Relaxed surfaces of HfTiO4 (Pca21)

Miller indices refer to the conventional cell with roughly a = 5.3 Å, b = 9.7 Å, c = 5.0 Å. A slab's termination, or an adsorbate's site, needn't be the most stable one. Unless it was free, the lattice is the bulk crystal's, which may come from another functional.

A (100) slab (16 Hf, 64 O and 16 Ti atoms), relaxed in r2SCAN:
96
Lattice="-10.04 0 0 -5.02 -9.5647 0 0 0 25.0662" pbc="T T F"
O -7.334 -2.567 6.31
O -2.314 -2.567 6.31
O -15 -9.553 6.352
O -9.98 -9.553 6.352
O -12.34 -7.105 6.402
O -7.32 -7.104 6.401
O -10.204 -4.806 6.466
O -5.184 -4.805 6.466
Ti -8.7 -3.637 6.929
Ti -3.68 -3.637 6.929
Hf -13.724 -8.338 7.266
Hf -8.703 -8.338 7.266
Ti -11.338 -5.931 7.397
Ti -6.318 -5.931 7.397
Hf -6.084 -1.309 7.367
Hf -1.065 -1.309 7.367
O -7.857 -4.864 7.928
O -2.837 -4.864 7.927
O -9.484 -2.42 8.011
O -4.464 -2.42 8.011
O -7.567 -0.157 8.089
O -2.547 -0.157 8.089
O -9.977 -7.083 8.184
O -4.957 -7.082 8.184
O -12.454 -7.106 9.002
O -7.434 -7.106 9.002
O -10.042 -0.069 9.035
O -5.022 -0.069 9.035
O -6.947 -2.389 9.109
O -1.926 -2.389 9.108
O -10.454 -4.879 9.237
O -5.434 -4.879 9.237
Ti -8.808 -5.892 9.558
Ti -3.788 -5.892 9.558
Hf -8.546 -1.28 9.786
Hf -3.526 -1.281 9.786
Hf -11.079 -8.218 10.096
Hf -6.059 -8.218 10.096
Ti -11.297 -3.645 10.292
Ti -6.277 -3.645 10.292
O -7.969 -4.618 10.606
O -2.95 -4.618 10.606
O -12.641 -9.378 10.802
O -7.621 -9.378 10.802
O -9.471 -7.098 10.785
O -4.451 -7.098 10.785
O -9.871 -2.444 10.867
O -4.851 -2.444 10.867
O -7.361 -2.444 11.701
O -2.341 -2.444 11.701
O -10.13 -9.378 11.768
O -5.11 -9.378 11.768
O -11.981 -7.097 11.782
O -6.961 -7.097 11.782
O -10.479 -4.618 11.962
O -5.459 -4.618 11.962
Ti -8.787 -3.645 12.277
Ti -3.767 -3.646 12.277
Hf -13.588 -8.218 12.472
Hf -8.568 -8.218 12.472
Hf -6.036 -1.281 12.783
Hf -1.017 -1.28 12.783
Ti -11.317 -5.893 13.01
Ti -6.297 -5.892 13.01
O -7.944 -4.879 13.331
O -2.924 -4.879 13.331
O -9.457 -2.39 13.46
O -4.437 -2.39 13.46
O -7.532 -0.069 13.534
O -2.512 -0.069 13.535
O -9.944 -7.106 13.565
O -4.924 -7.106 13.565
O -12.487 -7.084 14.384
O -7.467 -7.083 14.384
O -10.077 -0.157 14.48
O -5.057 -0.157 14.481
O -10.368 -4.864 14.64
O -5.348 -4.864 14.64
O -6.975 -2.42 14.558
O -1.955 -2.42 14.558
Ti -8.828 -5.931 15.17
Ti -3.808 -5.932 15.17
Hf -8.595 -1.31 15.202
Hf -3.575 -1.31 15.203
Hf -11.214 -8.339 15.303
Hf -6.195 -8.339 15.303
Ti -11.21 -3.638 15.639
Ti -6.19 -3.637 15.639
O -7.695 -4.807 16.102
O -2.675 -4.807 16.102
O -12.491 -9.553 16.217
O -7.471 -9.554 16.218
O -9.831 -7.105 16.166
O -4.811 -7.105 16.166
O -9.844 -2.568 16.258
O -4.824 -2.568 16.258

A (100) slab with H2O added as an adsorbate (2 H, 16 Hf, 65 O and 16 Ti atoms), relaxed in r2SCAN with the first 30 atoms held:
99
Lattice="-10.04 0 0 -5.02 -9.5647 0 0 0 25.0662" pbc="T T F"
O -7.334 -2.567 6.31
O -2.314 -2.567 6.31
O -15 -9.553 6.352
O -9.98 -9.553 6.352
O -12.34 -7.105 6.402
O -7.32 -7.104 6.401
O -10.204 -4.806 6.466
O -5.184 -4.805 6.466
Ti -8.7 -3.637 6.929
Ti -3.68 -3.637 6.929
Hf -13.724 -8.338 7.266
Hf -8.703 -8.338 7.266
Ti -11.338 -5.931 7.397
Ti -6.318 -5.931 7.397
Hf -6.084 -1.309 7.367
Hf -1.065 -1.309 7.367
O -7.857 -4.864 7.928
O -2.837 -4.864 7.927
O -9.484 -2.42 8.011
O -4.464 -2.42 8.011
O -7.567 -0.157 8.089
O -2.547 -0.157 8.089
O -9.977 -7.083 8.184
O -4.957 -7.082 8.184
O -12.454 -7.106 9.002
O -7.434 -7.106 9.002
O -10.042 -0.069 9.035
O -5.022 -0.069 9.035
O -6.947 -2.389 9.109
O -1.926 -2.389 9.108
O -10.458 -4.877 9.235
O -5.433 -4.877 9.242
Ti -8.806 -5.883 9.549
Ti -3.788 -5.885 9.559
Hf -8.55 -1.292 9.784
Hf -3.529 -1.289 9.785
Hf -11.079 -8.217 10.088
Hf -6.058 -8.217 10.089
Ti -11.303 -3.653 10.3
Ti -6.272 -3.64 10.301
O -7.969 -4.624 10.608
O -2.957 -4.622 10.625
O -12.644 -9.378 10.785
O -7.622 -9.38 10.792
O -9.472 -7.097 10.768
O -4.452 -7.097 10.781
O -9.877 -2.456 10.856
O -4.852 -2.447 10.869
O -7.378 -2.443 11.683
O -2.351 -2.448 11.711
O -10.148 -9.369 11.752
O -5.129 -9.38 11.757
O -11.961 -7.12 11.844
O -6.943 -7.101 11.817
O -10.481 -4.63 11.966
O -5.444 -4.615 11.979
Ti -8.804 -3.654 12.272
Ti -3.767 -3.651 12.314
Hf -13.597 -8.241 12.448
Hf -8.591 -8.213 12.437
Hf -6.084 -1.26 12.774
Hf -1.046 -1.265 12.788
Ti -6.262 -5.901 13.042
Ti -11.272 -5.917 13.066
O -7.897 -4.843 13.331
O -2.906 -4.883 13.368
O -9.494 -2.395 13.448
O -4.461 -2.357 13.467
O -7.642 -0.129 13.487
O -2.564 -0.052 13.524
O -4.852 -7.108 13.601
O -9.804 -6.999 13.554
O -5.116 -0.068 14.447
O -12.336 -7.059 14.545
O -7.353 -6.99 14.468
O -6.965 -2.386 14.528
O -0.098 -0.163 14.496
O -10.346 -4.81 14.644
O -1.986 -2.37 14.562
O -5.285 -4.847 14.664
Ti -3.725 -5.912 15.198
Ti -8.759 -5.829 15.163
Hf -8.619 -1.313 15.169
Hf -3.584 -1.224 15.151
Hf -6.123 -8.273 15.359
Hf -11.133 -8.355 15.555
Ti -11.22 -3.599 15.631
Ti -6.142 -3.584 15.607
O -7.623 -4.661 16.112
O -7.502 -9.456 16.239
O -4.737 -7.074 16.217
O -9.708 -6.949 16.192
O -2.658 -4.75 16.151
O -7.554 -0.003 16.221
O -9.876 -2.542 16.271
O -4.829 -2.427 16.289
O -10.075 -9.305 17.331
H -9.112 -9.124 17.344
H -5.19 -0.7 17.441
